Relaxed structures: Fm-3m Co2FeSi(100) on Fm-3m Cu(100)

2 cells of Co2FeSi(100) on 5 of Cu(100), with [010] along [01-3]; the film is strained by +1.0% and +1.0% in the plane and −1.1% along its normal. The learned potential PET-MAD placed the film on the substrate, for up to three pairs of terminations. DFT then relaxed up to 6 Å on each side of the interface, with the rest of the substrate held and the rest of the film rigid, and the same atoms of each slab alone.

The interface (20 Co, 35 Cu, 10 Fe and 10 Si atoms), relaxed in r2SCAN+rVV10:
75
Lattice="2.5239 5.0479 0 -5.0479 2.5239 0 0 0 38.4" pbc="T T F"
Cu -2.524 2.523 6.711
Cu 0 2.523 6.711
Cu -2.524 5.047 6.711
Cu 0 5.047 6.711
Cu -2.524 7.57 6.711
Cu -1.263 1.261 8.429
Cu -3.787 3.784 8.429
Cu -1.263 3.784 8.429
Cu 1.261 3.784 8.429
Cu -1.263 6.308 8.429
Cu 0.001 0.001 10.207
Cu -2.523 2.525 10.207
Cu 0.001 2.525 10.207
Cu -2.523 5.049 10.207
Cu 0.001 5.049 10.207
Cu -1.262 1.262 11.961
Cu -3.786 3.786 11.961
Cu -1.262 3.786 11.961
Cu 1.262 3.786 11.961
Cu -1.262 6.31 11.961
Cu 0 2.538 13.732
Cu -2.538 5.048 13.732
Cu 0.014 5.048 13.732
Cu -2.523 7.558 13.732
Cu -2.524 2.524 13.761
Cu -1.226 1.215 15.489
Cu -3.821 3.832 15.489
Cu -1.216 3.821 15.489
Cu -1.308 6.274 15.489
Cu 1.263 3.786 15.614
Cu -2.523 2.523 16.997
Cu -4.965 2.509 17.38
Cu -0.08 2.54 17.377
Cu -2.54 4.966 17.381
Cu 0.015 5.128 17.375
Fe 1.261 3.793 19.181
Fe -2.517 2.531 19.323
Si 0.005 1.268 19.387
Si -1.256 5.056 19.387
Co -0.625 3.161 20.719
Co -3.149 4.425 20.717
Co 0.636 5.685 20.719
Co -1.889 6.949 20.717
Fe 0.005 1.269 22.1
Si -2.519 2.531 22.084
Si 1.267 3.793 22.08
Fe -1.257 5.055 22.1
Co -0.624 3.164 23.477
Co -3.151 4.425 23.477
Co 0.638 5.685 23.477
Co -1.889 6.946 23.477
Si 0.005 1.269 24.861
Fe -2.519 2.531 24.861
Fe 1.267 3.793 24.861
Si -1.257 5.055 24.861
Co -0.626 3.162 26.242
Co -3.15 4.424 26.242
Co 0.636 5.686 26.242
Co -1.888 6.948 26.242
Fe 0.005 1.269 27.624
Si -2.519 2.531 27.624
Si 1.267 3.793 27.624
Fe -1.257 5.055 27.624
Co -0.626 3.162 29.005
Co -3.15 4.424 29.005
Co 0.636 5.686 29.005
Co -1.888 6.948 29.005
Si 0.005 1.269 30.386
Fe -2.519 2.531 30.386
Fe 1.267 3.793 30.386
Si -1.257 5.055 30.386
Co -0.626 3.162 31.767
Co -3.15 4.424 31.767
Co 0.636 5.686 31.767
Co -1.888 6.948 31.767

The strained slab of Fm-3m Co2FeSi(100) alone (20 Co, 10 Fe and 10 Si atoms), relaxed in r2SCAN+rVV10:
40
Lattice="2.5239 5.0479 0 -5.0479 2.5239 0 0 0 25.6" pbc="T T F"
Fe -2.518 2.529 6.541
Fe 1.268 3.791 6.541
Si 0.006 1.267 6.621
Si -1.256 5.053 6.621
Co -0.625 3.16 7.953
Co -3.149 4.422 7.953
Co 0.637 5.684 7.954
Co -1.887 6.946 7.953
Fe 0.006 1.267 9.34
Si -2.518 2.529 9.346
Si 1.268 3.791 9.346
Fe -1.256 5.053 9.34
Co -0.625 3.16 10.723
Co -3.149 4.422 10.723
Co 0.637 5.684 10.723
Co -1.887 6.946 10.723
Si 0.006 1.267 12.109
Fe -2.518 2.529 12.109
Fe 1.268 3.791 12.109
Si -1.256 5.053 12.109
Co -0.625 3.16 13.491
Co -3.149 4.422 13.491
Co 0.637 5.684 13.491
Co -1.887 6.946 13.491
Fe 0.006 1.267 14.872
Si -2.518 2.529 14.872
Si 1.268 3.791 14.872
Fe -1.256 5.053 14.872
Co -0.625 3.16 16.253
Co -3.149 4.422 16.253
Co 0.637 5.684 16.253
Co -1.887 6.946 16.253
Si 0.006 1.267 17.634
Fe -2.518 2.529 17.634
Fe 1.268 3.791 17.634
Si -1.256 5.053 17.634
Co -0.625 3.16 19.016
Co -3.149 4.422 19.016
Co 0.637 5.684 19.016
Co -1.887 6.946 19.016

The interface (20 Co, 35 Cu, 10 Fe and 10 Si atoms), relaxed in r2SCAN+rVV10:
75
Lattice="2.5239 5.0479 0 -5.0479 2.5239 0 0 0 38.4" pbc="T T F"
Cu -2.524 2.523 6.727
Cu 0 2.523 6.727
Cu -2.524 5.047 6.727
Cu 0 5.047 6.727
Cu -2.524 7.57 6.727
Cu -1.263 1.261 8.445
Cu -3.787 3.784 8.445
Cu -1.263 3.784 8.445
Cu 1.261 3.784 8.445
Cu -1.263 6.308 8.445
Cu 0.001 0.001 10.223
Cu -2.523 2.525 10.223
Cu 0.001 2.525 10.223
Cu -2.523 5.049 10.223
Cu 0.001 5.049 10.223
Cu -1.262 1.262 11.977
Cu -3.786 3.786 11.977
Cu -1.262 3.786 11.977
Cu 1.262 3.786 11.977
Cu -1.262 6.31 11.977
Cu -0.004 5.053 13.729
Cu -2.514 2.524 13.756
Cu -0.006 2.519 13.765
Cu -2.527 5.057 13.768
Cu -2.525 7.564 13.758
Cu -1.288 1.219 15.546
Cu -3.786 3.765 15.502
Cu -1.24 3.821 15.528
Cu 1.216 3.822 15.528
Cu -1.219 6.304 15.54
Cu -0.034 2.422 17.225
Cu -2.619 5.113 17.189
Cu -2.425 2.629 17.286
Cu -2.438 7.503 17.29
Cu -0.085 5.06 17.588
Co -0.84 0.845 19.239
Co -3.364 1.918 19.281
Co 0.652 3.264 19.262
Co -2.046 4.435 19.3
Si -1.399 2.623 20.546
Fe -3.949 3.844 20.511
Fe -0.143 5.109 20.502
Si -2.651 6.423 20.564
Co -0.783 0.719 21.966
Co -3.299 1.969 21.97
Co 0.491 3.232 21.964
Co -2.038 4.49 21.967
Fe -1.407 2.604 23.303
Si -3.932 3.865 23.291
Si -0.146 5.125 23.29
Fe -2.67 6.388 23.302
Co -0.776 0.71 24.697
Co -3.3 1.972 24.697
Co 0.486 3.234 24.697
Co -2.038 4.496 24.697
Si -1.407 2.603 26.079
Fe -3.931 3.865 26.079
Fe -0.145 5.127 26.079
Si -2.669 6.389 26.079
Co -0.776 0.71 27.46
Co -3.3 1.972 27.46
Co 0.486 3.234 27.46
Co -2.038 4.496 27.46
Fe -1.407 2.603 28.841
Si -3.931 3.865 28.841
Si -0.145 5.127 28.841
Fe -2.669 6.389 28.841
Co -0.776 0.71 30.223
Co -3.3 1.972 30.223
Co 0.486 3.234 30.223
Co -2.038 4.496 30.223
Si -1.407 2.603 31.604
Fe -3.931 3.865 31.604
Fe -0.145 5.127 31.604
Si -2.669 6.389 31.604

The strained slab of Fm-3m Co2FeSi(100) alone (20 Co, 10 Fe and 10 Si atoms), relaxed in r2SCAN+rVV10:
40
Lattice="2.5239 5.0479 0 -5.0479 2.5239 0 0 0 25.6" pbc="T T F"
Co -0.788 0.718 6.706
Co -3.311 1.98 6.706
Co 0.475 3.242 6.706
Co -2.049 4.503 6.706
Si -1.418 2.611 7.919
Fe -3.943 3.873 7.912
Fe -0.157 5.135 7.912
Si -2.68 6.396 7.919
Co -0.788 0.718 9.386
Co -3.311 1.98 9.386
Co 0.475 3.242 9.386
Co -2.05 4.504 9.386
Fe -1.419 2.611 10.704
Si -3.943 3.873 10.694
Si -0.157 5.135 10.694
Fe -2.68 6.397 10.704
Co -0.788 0.718 12.109
Co -3.312 1.98 12.109
Co 0.474 3.242 12.109
Co -2.05 4.504 12.109
Si -1.419 2.611 13.491
Fe -3.943 3.873 13.491
Fe -0.157 5.135 13.491
Si -2.681 6.397 13.491
Co -0.788 0.718 14.872
Co -3.312 1.98 14.872
Co 0.474 3.242 14.872
Co -2.05 4.504 14.872
Fe -1.419 2.611 16.253
Si -3.943 3.873 16.253
Si -0.157 5.135 16.253
Fe -2.681 6.397 16.253
Co -0.788 0.718 17.634
Co -3.312 1.98 17.634
Co 0.474 3.242 17.634
Co -2.05 4.504 17.634
Si -1.419 2.611 19.016
Fe -3.943 3.873 19.016
Fe -0.157 5.135 19.016
Si -2.681 6.397 19.016
